Relaxed point defects in MgZnGe2P4 (I-4)

Each is one defect in a periodic cell, named by the atoms that it adds and removes. Nearby atoms may have rearranged, and its site needn't be the most stable one. Unless it was free, the lattice is the bulk crystal's, which may come from another functional.

One interstitial P atom (Ge12Mg6P25Zn6, charge +2, atomic moments summing to 0.5 μB), loosely relaxed in r2SCAN:
49
Lattice="2.793 -8.379 -5.3807 2.793 8.379 -5.3807 8.379 -2.793 5.3807" pbc="T T T"
Zn 5.438 -3.085 -8.259
Ge 8.156 -0.198 -8.139
Zn 5.573 2.764 -8.097
P 6.79 -1.686 -7.006
P 4.305 1.239 -6.785
P 4.179 -4.297 -6.696
P 9.162 0.904 -6.263
Ge 5.576 -0.298 -5.657
Ge 5.545 -5.637 -5.369
Mg 2.8 -2.815 -5.247
Mg 8.256 -2.719 -5.25
Ge 11.105 -0.092 -5.243
P 7.561 0.483 -4.72
P 12.517 -4.35 -4.057
P 4.285 4.179 -4.134
P 4.209 -6.981 -4.018
P 4.318 -1.254 -3.971
P 6.783 -4.264 -3.926
P 9.988 -1.561 -3.873
P 7.461 2.231 -3.538
Zn 8.606 -5.22 -2.88
Ge 5.552 -2.738 -2.676
Zn 2.776 0.112 -2.726
Zn 8.301 5.616 -2.682
Ge 11.32 -2.955 -2.647
Zn 8.589 -0.257 -2.568
Ge 5.508 2.999 -2.562
P 4.045 -4.024 -1.45
P 9.598 -9.627 -1.403
P 1.44 -1.418 -1.431
P 4.142 1.521 -1.39
P 9.691 1.556 -1.396
P 9.795 -4.081 -1.262
P 7.015 -1.46 -1.343
P 6.955 4.272 -1.246
Mg 5.809 -5.139 -0.188
Mg 11.18 -0.026 -0.111
Ge 2.749 -2.726 -0.031
Ge 8.46 -2.675 0.04
Mg 5.562 0.045 0.01
Ge 8.289 2.821 -0.018
P 9.614 -7.05 1.43
P 7.173 -3.965 1.435
P 4.081 -1.429 1.361
P 9.695 -1.293 1.409
P 7.019 1.476 1.421
Ge 8.373 -5.532 2.686
Ge 8.32 0.042 2.751
Mg 8.286 -2.778 5.306

One interstitial P atom (Ge12Mg6P25Zn6, charge -2, atomic moments summing to 0.5 μB), loosely relaxed in r2SCAN:
49
Lattice="2.793 -8.379 -5.3807 2.793 8.379 -5.3807 8.379 -2.793 5.3807" pbc="T T T"
Zn 5.561 -2.73 -8.131
P 4.327 -4.315 -6.867
P 6.937 -1.293 -6.798
P 4.298 1.304 -6.835
Ge 5.641 -5.522 -5.397
Mg 8.401 -2.76 -5.405
Ge 5.574 -0.026 -5.415
Ge 10.889 0.045 -5.266
Mg 8.303 2.875 -5.316
P 12.535 -4.098 -4.084
P 4.334 -1.491 -4.075
P 4.274 -6.848 -4.037
P 6.969 -4.231 -3.979
P 6.828 1.332 -3.991
P 4.24 4.255 -4.03
P 9.706 -1.329 -3.831
Zn 2.889 -0.212 -2.78
Zn 8.123 5.548 -2.751
Ge 5.519 -8.303 -2.711
Zn 8.347 -5.561 -2.653
Zn 2.792 -5.547 -2.738
Ge 5.643 -2.828 -2.706
Ge 11.164 -2.792 -2.698
Ge 5.474 2.738 -2.711
Ge 11.111 2.808 -2.7
Zn 8.245 0.028 -2.568
P 6.906 4.061 -1.461
P 6.912 -6.973 -1.362
P 4.107 -4.063 -1.399
P 9.729 -4.124 -1.384
P 1.394 -1.478 -1.415
P 4.072 1.419 -1.423
P 9.65 1.548 -1.375
P 6.981 -1.502 -1.295
P 9.172 -9.806 -1.188
Mg 11.23 0.071 -0.166
Mg 11.156 -5.729 -0.105
Ge 2.73 -2.76 -0.03
Ge 8.439 -2.777 0.018
Ge 8.34 2.897 0.01
Mg 5.592 0.079 0.059
P 10.078 -1.627 1.136
P 3.993 -1.365 1.328
P 9.592 -7.035 1.377
P 7.061 -4.065 1.422
P 6.995 1.589 1.405
P 7.067 -0.442 2.312
Ge 9.169 -0.847 3.137
Mg 8.375 -2.564 5.189

One interstitial Mg atom (Ge12Mg7P24Zn6, charge +2), loosely relaxed in r2SCAN:
49
Lattice="2.793 -8.379 -5.3807 2.793 8.379 -5.3807 8.379 -2.793 5.3807" pbc="T T T"
Zn 5.581 -2.792 -8.086
Ge 8.252 0.003 -8.061
Zn 5.574 2.788 -8.055
P 4.24 1.304 -6.767
P 4.271 -4.254 -6.742
P 6.891 -1.323 -6.748
Ge 5.598 -5.589 -5.385
Mg 2.804 -2.803 -5.351
Mg 8.368 -2.786 -5.375
Ge 5.564 0.003 -5.377
Mg 2.805 2.813 -5.398
Mg 8.334 2.847 -5.316
Mg 2.821 8.3 -5.319
Ge 11.169 0.001 -5.235
P 4.252 -6.903 -4.009
P 6.899 -4.258 -4.003
P 12.441 -4.256 -3.972
P 4.3 -1.36 -3.99
P 9.847 -1.369 -3.952
P 6.877 1.337 -3.99
P 4.286 4.274 -4.016
Mg 8.381 -8.377 -2.807
Zn 8.4 -5.5 -2.672
Ge 5.599 -2.815 -2.717
Ge 11.163 -2.801 -2.659
Zn 2.804 -0.023 -2.729
Zn 8.369 0.016 -2.691
Ge 5.57 2.804 -2.735
Ge 11.16 2.808 -2.674
Zn 8.365 5.519 -2.692
P 4.096 1.524 -1.453
P 4.154 -4.108 -1.407
P 1.454 -1.471 -1.405
P 7.071 -1.538 -1.433
P 9.714 1.496 -1.39
P 6.992 4.104 -1.398
P 9.772 -9.687 -1.309
P 6.991 -7.067 -1.311
P 9.749 -4.109 -1.34
Mg 5.588 0.005 -0.271
Ge 2.774 -2.827 -0.079
Ge 8.389 2.842 -0.059
Ge 8.385 -2.794 -0.001
P 4.047 -1.421 1.344
P 9.691 -7.007 1.439
P 7.089 -4.124 1.392
P 9.723 -1.464 1.359
P 7.124 1.43 1.351
Ge 8.516 -0.009 2.697

One interstitial Mg atom (Ge12Mg7P24Zn6, charge +1, atomic moments summing to 0.5 μB), loosely relaxed in r2SCAN:
49
Lattice="2.793 -8.379 -5.3807 2.793 8.379 -5.3807 8.379 -2.793 5.3807" pbc="T T T"
Mg 5.576 -0.028 -10.737
Zn 5.565 -2.78 -8.074
Ge 8.259 0.008 -8.037
P 4.248 -4.289 -6.799
P 4.279 1.3 -6.795
P 6.898 -1.327 -6.731
Mg 2.863 2.835 -5.452
Ge 5.581 -5.587 -5.404
Mg 2.79 -2.858 -5.364
Mg 8.362 -2.8 -5.357
Ge 5.558 -0.006 -5.365
Mg 8.347 2.829 -5.316
Ge 11.09 -0.085 -5.179
P 4.261 -6.914 -4.02
P 6.879 -4.271 -3.996
P 12.442 -4.231 -3.981
P 4.284 -1.392 -3.993
P 6.87 1.337 -3.976
P 4.295 4.295 -4.009
P 9.738 -1.384 -3.84
Mg 8.416 -8.336 -2.802
Zn 2.799 -5.583 -2.711
Zn 8.419 -5.488 -2.698
Ge 5.598 -2.818 -2.706
Zn 2.816 -0.05 -2.724
Ge 5.56 2.812 -2.732
Ge 11.166 2.809 -2.668
Zn 8.39 5.541 -2.706
Ge 11.155 -2.798 -2.647
Zn 8.323 0.027 -2.609
P 4.091 1.527 -1.458
P 4.148 -4.109 -1.392
P 7.041 -1.554 -1.372
P 1.453 -1.463 -1.384
P 9.706 1.521 -1.369
P 6.996 4.136 -1.426
P 9.725 -9.636 -1.29
P 7.007 -7.072 -1.302
P 9.754 -4.128 -1.345
Mg 5.599 0.045 -0.261
Ge 2.793 -2.799 -0.056
Ge 8.369 2.871 -0.052
Ge 8.428 -2.8 0.006
P 9.868 -1.499 1.267
P 4.093 -1.382 1.333
P 7.126 1.464 1.319
P 9.636 -7.034 1.431
P 7.103 -4.126 1.39
Ge 8.54 -0.1 2.591

One interstitial Zn atom (Ge12Mg6P24Zn7, charge +2), loosely relaxed in r2SCAN:
49
Lattice="2.793 -8.379 -5.3807 2.793 8.379 -5.3807 8.379 -2.793 5.3807" pbc="T T T"
Zn 5.585 -2.784 -8.098
Ge 8.215 -0.02 -8.072
Zn 5.571 2.788 -8.063
P 4.237 1.304 -6.771
P 4.301 -4.242 -6.728
P 6.871 -1.329 -6.735
Ge 5.614 -5.591 -5.376
Mg 8.359 -2.793 -5.373
Ge 5.559 0.01 -5.371
Mg 2.807 2.818 -5.4
Mg 2.813 -2.803 -5.341
Ge 11.156 -0.007 -5.236
P 4.234 -6.91 -4.033
P 6.908 -4.265 -3.981
P 12.434 -4.258 -3.982
P 4.301 -1.35 -3.977
P 6.899 1.345 -4.012
P 4.295 4.274 -4.017
P 9.84 -1.379 -3.949
Zn 8.376 -8.392 -2.857
Zn 8.42 -5.506 -2.664
Ge 5.605 -2.805 -2.708
Ge 11.16 -2.807 -2.657
Zn 2.812 -0.017 -2.702
Zn 8.366 0.015 -2.692
Ge 5.586 2.802 -2.74
Ge 11.153 2.81 -2.681
Zn 8.349 5.518 -2.703
P 9.738 -9.628 -1.361
P 7.012 -7.137 -1.374
P 4.156 -4.108 -1.419
P 1.447 -1.473 -1.407
P 7.065 -1.52 -1.411
P 4.127 1.518 -1.431
P 9.71 1.495 -1.392
P 6.991 4.103 -1.394
P 9.751 -4.106 -1.323
Mg 5.591 0.003 -0.193
Ge 2.779 -2.828 -0.087
Ge 8.376 2.83 -0.061
Mg 5.578 -5.545 0.009
Ge 8.393 -2.777 0.01
Mg 11.157 5.519 0.012
P 9.68 -7.007 1.432
P 7.082 -4.118 1.381
P 9.734 -1.455 1.378
P 4.023 -1.428 1.386
P 7.137 1.431 1.416
Ge 8.539 0.016 2.711

One interstitial Ge atom (Ge13Mg6P24Zn6, charge +4), loosely relaxed in r2SCAN:
49
Lattice="2.793 -8.379 -5.3807 2.793 8.379 -5.3807 8.379 -2.793 5.3807" pbc="T T T"
Zn 5.59 -2.788 -8.108
Ge 8.104 -0.038 -8.084
Zn 5.547 2.773 -8.092
P 4.24 1.32 -6.772
P 4.343 -4.2 -6.682
P 6.825 -1.345 -6.721
Ge 5.626 -5.592 -5.362
Mg 8.34 -2.786 -5.373
Ge 5.543 0.024 -5.371
Mg 2.834 2.853 -5.4
Mg 2.833 -2.786 -5.3
Ge 11.135 -0.021 -5.178
P 4.183 -6.918 -4.087
P 6.9 -4.259 -3.97
P 12.381 -4.308 -3.955
P 4.31 -1.321 -3.953
P 6.931 1.34 -4.049
P 4.341 4.311 -4.008
P 9.816 -1.399 -3.932
Ge 8.378 -8.409 -2.927
Ge 5.605 2.777 -2.771
Ge 5.612 -2.781 -2.711
Zn 2.817 -0.012 -2.69
Zn 8.349 0.014 -2.701
Ge 11.151 2.794 -2.674
Zn 8.319 5.362 -2.716
Zn 8.448 -5.349 -2.633
Ge 11.158 -2.789 -2.636
P 7.027 -7.227 -1.457
P 4.169 -4.13 -1.478
P 9.71 -9.566 -1.403
P 1.449 -1.475 -1.424
P 7.086 -1.528 -1.396
P 4.124 1.536 -1.436
P 9.703 1.472 -1.404
P 6.946 4.07 -1.372
P 9.787 -4.06 -1.258
Mg 5.596 0.01 -0.277
Ge 2.776 -2.877 -0.173
Ge 8.38 2.824 -0.107
Mg 5.591 -5.508 -0.011
Ge 8.42 -2.736 0.047
Mg 11.114 5.435 0.006
P 9.669 -6.998 1.422
P 7.115 -4.124 1.371
P 9.773 -1.42 1.397
P 3.99 -1.477 1.462
P 7.171 1.486 1.549
Ge 8.635 0.039 2.764

One interstitial Ge atom (Ge13Mg6P24Zn6, charge +2), loosely relaxed in r2SCAN:
49
Lattice="2.793 -8.379 -5.3807 2.793 8.379 -5.3807 8.379 -2.793 5.3807" pbc="T T T"
Zn 5.628 -2.727 -8.087
Zn 5.574 2.795 -8.059
P 6.946 -1.267 -6.768
P 4.239 1.318 -6.758
P 4.3 -4.127 -6.686
Ge 5.588 0.024 -5.386
Mg 2.813 2.822 -5.374
Mg 8.343 2.814 -5.353
Ge 5.569 -5.516 -5.346
Mg 2.772 -2.751 -5.295
Mg 8.331 -2.741 -5.331
Ge 11.122 0.038 -5.337
P 4.268 -6.904 -4.007
P 6.901 -4.228 -3.956
P 12.468 -4.249 -4
P 4.31 -1.317 -3.976
P 9.862 -1.343 -3.97
P 6.87 1.358 -3.97
P 4.302 4.302 -4.003
Ge 5.575 -8.298 -2.658
Zn 8.365 -5.598 -2.687
Ge 5.576 -2.796 -2.694
Ge 11.201 -2.78 -2.701
Zn 2.748 -0.035 -2.74
Zn 8.376 0.02 -2.7
Ge 5.521 2.786 -2.725
Ge 11.173 2.787 -2.641
Zn 8.127 5.325 -2.532
P 3.967 1.581 -1.489
P 9.714 -9.63 -1.356
P 7.025 -7.026 -1.352
P 4.142 -4.094 -1.393
P 9.786 -4.144 -1.437
P 1.452 -1.467 -1.385
P 7.055 -1.502 -1.393
P 9.711 1.481 -1.379
P 6.872 3.97 -1.237
Mg 5.48 0.194 -0.254
Ge 8.467 -2.848 -0.082
Ge 2.812 -2.79 -0.041
Ge 8.385 2.744 0.029
Mg 11.165 5.573 0.002
P 9.665 -7.021 1.415
P 7.079 -4.118 1.406
P 4.104 -1.399 1.395
P 9.681 -1.429 1.386
P 7.076 1.399 1.425
Ge 6.669 -1.398 1.462
Ge 8.521 0.108 2.816

One interstitial Ge atom (Ge13Mg6P24Zn6, charge +3, atomic moments summing to 0.5 μB), relaxed in r2SCAN:
49
Lattice="2.793 -8.379 -5.3807 2.793 8.379 -5.3807 8.379 -2.793 5.3807" pbc="T T T"
Zn 5.587 -2.786 -8.108
Ge 8.162 -0.024 -8.094
Zn 5.567 2.77 -8.061
P 4.242 1.304 -6.766
P 4.313 -4.223 -6.724
P 6.856 -1.337 -6.74
Ge 5.611 -5.587 -5.378
Mg 8.352 -2.787 -5.378
Ge 5.554 0.007 -5.37
Mg 2.814 2.826 -5.413
Mg 2.82 -2.805 -5.328
Ge 11.146 -0.009 -5.174
P 4.208 -6.906 -4.057
P 6.892 -4.253 -3.985
P 12.423 -4.263 -3.975
P 4.3 -1.346 -3.971
P 6.907 1.332 -4.019
P 4.294 4.272 -4.012
P 9.821 -1.391 -3.927
Ge 8.37 -8.378 -2.853
Ge 5.583 2.782 -2.755
Ge 5.599 -2.796 -2.706
Zn 2.821 -0.021 -2.697
Zn 8.357 0.015 -2.688
Ge 11.157 2.799 -2.676
Zn 8.346 5.43 -2.719
Zn 8.417 -5.409 -2.65
Ge 11.167 -2.797 -2.648
P 9.738 -9.596 -1.363
P 6.996 -7.16 -1.373
P 4.154 -4.117 -1.433
P 1.451 -1.476 -1.414
P 7.076 -1.531 -1.408
P 4.12 1.526 -1.429
P 9.707 1.489 -1.4
P 6.967 4.09 -1.395
P 9.775 -4.088 -1.299
Mg 5.605 0.011 -0.238
Ge 2.754 -2.864 -0.116
Ge 8.399 2.855 -0.09
Mg 5.561 -5.52 0.032
Ge 8.411 -2.764 0.019
Mg 11.155 5.484 0.015
P 9.693 -7.006 1.448
P 7.112 -4.128 1.372
P 9.764 -1.452 1.378
P 4.034 -1.437 1.382
P 7.145 1.459 1.442
Ge 8.593 0.023 2.704

One interstitial Ge atom (Ge13Mg6P24Zn6, charge +1, atomic moments summing to 0.5 μB), loosely relaxed in r2SCAN:
49
Lattice="2.793 -8.379 -5.3807 2.793 8.379 -5.3807 8.379 -2.793 5.3807" pbc="T T T"
Zn 5.643 -2.696 -8.085
Zn 5.567 2.805 -8.058
P 6.945 -1.227 -6.757
P 4.321 -4.152 -6.742
P 4.24 1.328 -6.745
Ge 5.561 -5.518 -5.36
Ge 5.579 0.029 -5.367
Ge 11.144 0.023 -5.371
Mg 2.803 2.826 -5.367
Mg 2.806 -2.775 -5.337
Mg 8.315 -2.722 -5.318
Mg 8.374 2.847 -5.327
P 4.22 -6.86 -4.009
P 6.886 -4.227 -3.96
P 12.5 -4.204 -4.012
P 4.292 -1.323 -3.974
P 9.877 -1.331 -3.98
P 6.872 1.377 -3.973
P 4.295 4.296 -3.987
Ge 5.536 -8.245 -2.673
Zn 8.373 -5.592 -2.691
Ge 5.577 -2.793 -2.689
Ge 11.211 -2.769 -2.701
Zn 2.748 -0.028 -2.728
Zn 8.382 0.031 -2.707
Ge 11.215 2.743 -2.673
Ge 5.507 2.77 -2.704
Zn 8.012 5.334 -2.501
P 9.714 -9.649 -1.413
P 4.142 -4.096 -1.385
P 9.791 -4.14 -1.441
P 1.466 -1.497 -1.384
P 7.064 -1.496 -1.42
P 3.999 1.537 -1.442
P 9.716 1.489 -1.374
P 7.027 -7.008 -1.348
P 6.847 3.957 -1.2
Mg 5.543 0.161 -0.18
Ge 8.472 -2.837 -0.086
Ge 2.819 -2.789 -0.018
Ge 8.412 2.766 0.051
P 9.712 -7.06 1.382
P 4.054 -1.376 1.431
P 9.693 -1.443 1.375
P 7.074 1.441 1.399
P 7.112 -4.107 1.458
Ge 6.563 -1.59 1.484
Ge 8.487 0.097 2.744
Mg 8.392 -2.787 5.341

P in place of one Mg atom (Ge12Mg5P25Zn6, charge +3), loosely relaxed in r2SCAN:
48
Lattice="2.793 -8.379 -5.3807 2.793 8.379 -5.3807 8.379 -2.793 5.3807" pbc="T T T"
Zn 5.661 -2.773 -8.062
Zn 5.498 2.795 -8.073
Ge 8.352 -0.12 -8.042
P 4.239 -4.253 -6.803
P 6.914 -1.345 -6.684
P 4.255 1.311 -6.747
Ge 5.563 -5.597 -5.481
Mg 2.82 2.826 -5.396
P 2.798 8.375 -5.378
Mg 8.321 -2.906 -5.302
Ge 5.557 -0.001 -5.346
Ge 11.137 -0.026 -5.296
Ge 5.59 5.608 -5.29
P 4.142 -7.04 -4.101
P 12.621 -4.134 -4.097
P 4.237 -1.355 -3.98
P 9.829 -1.38 -3.984
P 6.897 1.353 -4.019
P 4.286 4.246 -3.97
P 6.764 -4.357 -3.924
Zn 8.392 -5.603 -2.7
Ge 5.542 -2.78 -2.683
Ge 11.198 -2.718 -2.691
Zn 8.333 -0.007 -2.714
Zn 2.803 0.072 -2.707
Ge 5.611 2.785 -2.705
Ge 11.078 2.822 -2.725
Zn 8.412 5.5 -2.688
P 9.757 -4.11 -1.453
P 7.074 -7.144 -1.437
P 4.047 -4.046 -1.41
P 7.023 -1.492 -1.403
P 4.167 1.478 -1.39
P 9.732 1.461 -1.43
P 7.03 4.097 -1.373
P 9.853 -9.809 -1.277
P 1.343 -1.34 -1.297
Mg 5.569 -5.595 -0.078
Ge 8.412 -2.782 -0.067
Ge 8.431 2.784 -0.089
Mg 11.16 -5.582 -0.023
Mg 5.648 0.044 0.018
P 7.073 -4.124 1.3
P 9.72 -1.455 1.33
P 9.672 -6.995 1.395
P 4.159 -1.436 1.422
P 7.166 1.495 1.418
Ge 8.487 -0.023 2.652

P in place of one Mg atom (Ge12Mg5P25Zn6, charge +1), loosely relaxed in r2SCAN:
48
Lattice="2.793 -8.379 -5.3807 2.793 8.379 -5.3807 8.379 -2.793 5.3807" pbc="T T T"
Zn 5.485 2.749 -8.162
Zn 5.681 -2.768 -8.126
Ge 8.31 -0.073 -8.13
P 4.24 -4.246 -6.856
P 6.918 -1.319 -6.734
P 4.23 1.33 -6.743
Ge 5.512 -5.622 -5.502
Mg 8.365 -2.846 -5.371
Ge 5.556 -0.007 -5.361
Mg 2.784 2.786 -5.306
Mg 8.389 2.803 -5.287
Ge 5.744 5.442 -5.349
P 4.078 -7.112 -4.199
P 6.797 -4.311 -4.057
P 12.664 -4.098 -4.124
P 4.244 -1.373 -3.979
P 9.823 -1.31 -4.019
P 6.885 1.312 -3.964
P 4.355 4.2 -3.973
Zn 8.358 -5.555 -2.753
Ge 11.212 -2.694 -2.756
Ge 5.573 -2.839 -2.709
Zn 8.349 -0.037 -2.654
Ge 5.609 2.755 -2.654
Zn 2.772 -0.039 -2.637
Ge 11.197 2.835 -2.613
P 6.895 -6.971 -1.5
P 4.184 -4.237 -1.453
P 9.756 -4.082 -1.477
P 7.01 -1.536 -1.37
P 4.143 1.447 -1.374
P 9.755 1.461 -1.382
P 7.066 4.097 -1.383
P 9.667 -9.565 -1.176
P 1.544 -1.55 -1.161
Mg 11.162 -5.581 -0.051
Ge 8.458 2.818 -0.053
Ge 8.213 -8.214 -0.02
Ge 8.415 -2.801 -0.008
Mg 5.631 0.019 0.032
P 9.632 -6.959 1.376
P 7.115 -4.102 1.448
P 4.164 -1.47 1.422
P 9.67 -1.469 1.447
P 7.142 1.512 1.393
Ge 8.344 -0.008 2.722
Zn 5.661 -2.735 2.788
P 8.408 -2.864 5.166

P in place of one Mg atom (Ge12Mg5P25Zn6, charge +2, atomic moments summing to 0.5 μB), relaxed in r2SCAN:
48
Lattice="2.793 -8.379 -5.3807 2.793 8.379 -5.3807 8.379 -2.793 5.3807" pbc="T T T"
Zn 5.673 -2.782 -8.092
Ge 8.334 -0.096 -8.084
Zn 5.495 2.773 -8.107
P 4.239 -4.256 -6.824
P 6.915 -1.331 -6.711
P 4.244 1.318 -6.74
Ge 5.539 -5.614 -5.483
Ge 11.074 0.078 -5.356
Mg 8.37 2.791 -5.374
Mg 8.344 -2.871 -5.338
Ge 5.56 -0.005 -5.348
Mg 2.798 2.798 -5.346
Ge 5.659 5.525 -5.321
P 4.113 -7.077 -4.133
P 12.65 -4.122 -4.1
P 6.787 -4.33 -3.991
P 4.239 -1.363 -3.977
P 9.837 -1.345 -4.008
P 6.895 1.327 -3.983
P 4.319 4.217 -3.973
Zn 8.38 -5.572 -2.728
Ge 5.558 -2.809 -2.696
Ge 11.208 -2.708 -2.722
Zn 2.783 0.018 -2.675
Zn 8.356 -0.024 -2.681
Ge 5.609 2.766 -2.678
Ge 11.14 2.825 -2.674
Zn 8.416 5.572 -2.647
P 6.982 -7.05 -1.473
P 9.761 -4.094 -1.463
P 4.117 -4.139 -1.427
P 7.02 -1.512 -1.389
P 4.152 1.46 -1.382
P 9.751 1.463 -1.403
P 7.044 4.096 -1.378
P 9.717 -9.654 -1.268
P 1.454 -1.462 -1.24
Ge 8.45 2.807 -0.073
Mg 11.164 -5.581 -0.038
Ge 8.409 -2.796 -0.038
Mg 5.641 0.032 0.022
P 9.658 -6.982 1.383
P 7.089 -4.115 1.378
P 4.156 -1.452 1.413
P 9.683 -1.463 1.392
P 7.156 1.51 1.398
Ge 8.407 -0.009 2.684
P 8.406 -2.831 5.293

P in place of one Zn atom (Ge12Mg6P25Zn5, charge +3), relaxed in r2SCAN:
48
Lattice="2.793 -8.379 -5.3807 2.793 8.379 -5.3807 8.379 -2.793 5.3807" pbc="T T T"
Zn 5.567 -2.774 -8.068
Ge 8.409 -0.035 -7.973
P 4.215 -4.266 -6.806
P 4.303 1.406 -6.815
P 6.917 -1.309 -6.744
Ge 5.565 -5.495 -5.406
Mg 2.84 -2.762 -5.422
Mg 8.39 -2.802 -5.382
Ge 11.211 -0.104 -5.416
Ge 5.665 0.04 -5.358
Mg 8.397 2.724 -5.349
Ge 5.494 5.563 -5.345
P 6.903 -4.256 -3.99
P 12.491 -4.243 -4.012
P 4.263 -1.29 -4.03
P 9.856 -1.325 -3.996
P 4.217 -6.869 -3.941
P 6.879 1.374 -3.928
P 4.246 4.231 -3.944
Ge 5.591 -2.779 -2.801
Ge 11.17 -2.791 -2.786
P 2.806 -5.588 -2.688
Zn 8.446 -5.586 -2.71
Zn 2.783 0.018 -2.693
Zn 8.338 -0.022 -2.668
Zn 8.381 5.546 -2.706
Ge 5.546 2.799 -2.635
Ge 11.157 2.783 -2.619
P 9.76 -9.719 -1.449
P 7.106 -7.061 -1.366
P 4.076 -4.178 -1.429
P 9.765 -4.057 -1.392
P 1.466 -1.492 -1.39
P 6.966 -1.537 -1.372
P 9.7 1.466 -1.378
P 7.03 4.102 -1.39
P 4.079 1.479 -1.343
Ge 8.384 -2.797 -0.022
Mg 5.564 0.006 0.005
Mg 11.145 0.047 0.033
Ge 8.367 2.802 -0.013
Mg 11.144 5.567 -0.031
P 9.789 -7.113 1.425
P 7.12 -4.186 1.355
P 4.072 -1.454 1.372
P 9.693 -1.473 1.362
P 7.085 1.442 1.356
Ge 8.393 -0.003 2.635

P in place of one Zn atom (Ge12Mg6P25Zn5, charge +1), loosely relaxed in r2SCAN:
48
Lattice="2.793 -8.379 -5.3807 2.793 8.379 -5.3807 8.379 -2.793 5.3807" pbc="T T T"
Mg 5.651 0.014 -10.647
Zn 5.555 -2.818 -8.006
P 4.353 1.441 -6.864
P 6.986 -1.333 -6.782
P 4.215 -4.32 -6.699
Ge 5.705 0.057 -5.445
Ge 5.49 5.536 -5.421
Ge 5.583 -5.637 -5.336
Mg 8.384 -2.792 -5.337
P 4.293 -1.284 -4.098
P 6.911 -4.28 -3.988
P 12.479 -4.26 -3.965
P 9.883 -1.318 -3.98
P 6.915 1.39 -3.986
P 4.237 4.23 -3.965
P 4.433 -7.036 -3.797
P 2.76 -5.559 -2.925
Ge 5.562 -2.8 -2.825
Ge 5.784 -8.543 -2.703
Zn 8.417 -5.593 -2.655
Ge 11.192 -2.77 -2.734
Zn 2.785 0.006 -2.739
Zn 8.364 0.015 -2.69
Ge 5.568 2.796 -2.673
Ge 10.998 2.926 -2.671
Zn 8.389 5.566 -2.624
P 3.996 -4.202 -1.535
P 7.111 -7.134 -1.36
P 9.754 -4.047 -1.361
P 6.977 -1.512 -1.449
P 1.416 -1.442 -1.402
P 4.115 1.464 -1.387
P 9.667 1.529 -1.359
P 7.012 4.097 -1.352
P 9.778 -9.715 -1.324
Mg 5.567 -5.631 -0.107
Mg 11.139 -5.593 0.028
Ge 8.337 -2.761 -0.03
Mg 5.589 -0.011 -0.019
Mg 11.162 0.048 -0.041
Ge 8.334 2.791 0.043
Ge 8.451 -8.375 0.061
P 6.961 -4.078 1.318
P 4.196 -1.605 1.306
P 9.676 -1.44 1.343
P 7.059 1.422 1.415
P 9.587 -6.905 1.56
Ge 8.387 -0.02 2.705

Mg in place of one P atom (Ge12Mg7P23Zn6, charge +1), loosely relaxed in r2SCAN:
48
Lattice="2.793 -8.379 -5.3807 2.793 8.379 -5.3807 8.379 -2.793 5.3807" pbc="T T T"
Zn 5.575 -2.846 -8.191
P 6.944 -1.382 -6.965
P 4.264 -4.244 -6.786
P 4.231 1.287 -6.826
Ge 5.892 0.155 -5.635
Ge 5.575 -5.572 -5.388
Mg 2.836 -2.715 -5.392
Mg 8.29 -2.725 -5.386
Mg 2.835 2.776 -5.396
Mg 8.035 2.524 -5.177
P 9.931 -1.38 -4.068
P 4.446 -1.264 -4.07
P 4.325 4.253 -4.068
P 4.296 -6.94 -4.02
P 6.922 -4.268 -4.002
P 12.507 -4.242 -4.039
Mg 6.043 0.437 -3.022
Ge 5.624 -8.415 -2.761
Ge 5.786 2.986 -2.75
Zn 2.783 -5.578 -2.733
Ge 5.587 -2.868 -2.725
Ge 11.202 -2.833 -2.727
Zn 2.86 0.059 -2.736
Zn 8.324 -5.604 -2.621
Zn 8.835 -0.226 -2.434
P 1.488 -1.433 -1.467
P 4.216 1.635 -1.456
P 9.739 -9.63 -1.418
P 4.132 -4.136 -1.352
P 9.703 -4.075 -1.394
P 7.005 -1.446 -1.43
P 9.75 1.583 -1.371
P 6.926 -7.064 -1.321
P 7.065 4.283 -1.316
Ge 2.785 -2.755 -0.063
Ge 8.399 -8.329 -0.037
Ge 8.366 -2.798 0.017
Mg 5.557 0.086 0.048
Ge 8.332 2.87 -0.001
P 6.982 -4.195 1.317
P 4.141 -1.455 1.324
P 9.712 -6.989 1.351
P 9.668 -1.424 1.371
P 7.074 1.496 1.406
Ge 8.405 -5.537 2.623
Zn 5.636 -2.755 2.666
Ge 8.393 0.045 2.685
Mg 8.393 -2.768 5.329

Mg in place of one P atom (Ge12Mg7P23Zn6, charge +3), loosely relaxed in r2SCAN:
48
Lattice="2.793 -8.379 -5.3807 2.793 8.379 -5.3807 8.379 -2.793 5.3807" pbc="T T T"
Zn 5.53 -2.79 -8.108
P 6.977 -1.346 -6.9
P 4.275 -4.273 -6.78
P 4.286 1.301 -6.838
Ge 5.798 0.093 -5.545
Mg 2.811 -2.745 -5.406
Mg 8.339 -2.747 -5.381
Ge 5.55 -5.541 -5.328
Mg 8.238 2.67 -5.315
P 12.515 -4.25 -4.063
P 9.974 -1.415 -4.08
P 4.414 -1.3 -4.072
P 4.266 4.291 -4.114
P 4.296 -6.947 -4.013
P 6.944 -4.268 -3.997
Mg 5.991 0.426 -2.928
Zn 2.813 0.029 -2.802
Ge 5.628 -8.387 -2.741
Zn 2.799 -5.56 -2.746
Ge 5.598 -2.864 -2.727
Ge 11.227 -2.854 -2.706
Zn 8.347 -5.609 -2.629
Zn 8.819 -0.276 -2.48
Ge 5.447 3.184 -2.544
P 1.486 -1.427 -1.476
P 4.175 1.578 -1.453
P 9.749 -9.648 -1.414
P 4.123 -4.118 -1.38
P 9.71 -4.08 -1.404
P 7.009 -1.453 -1.434
P 9.73 1.559 -1.445
P 7.112 4.195 -1.397
P 6.983 -7.083 -1.346
Ge 2.805 -2.717 -0.079
Mg 11.177 -0.024 -0.083
Ge 8.423 -8.345 -0.034
Ge 8.397 -2.787 0.002
Ge 8.361 2.789 0.012
Mg 5.588 0.055 0.089
P 7.023 -4.151 1.335
P 4.12 -1.445 1.342
P 9.68 -1.41 1.345
P 9.712 -7.005 1.354
P 7.083 1.483 1.424
Ge 8.419 -5.541 2.615
Zn 5.647 -2.711 2.636
Ge 8.4 0.022 2.685
Mg 8.404 -2.773 5.322
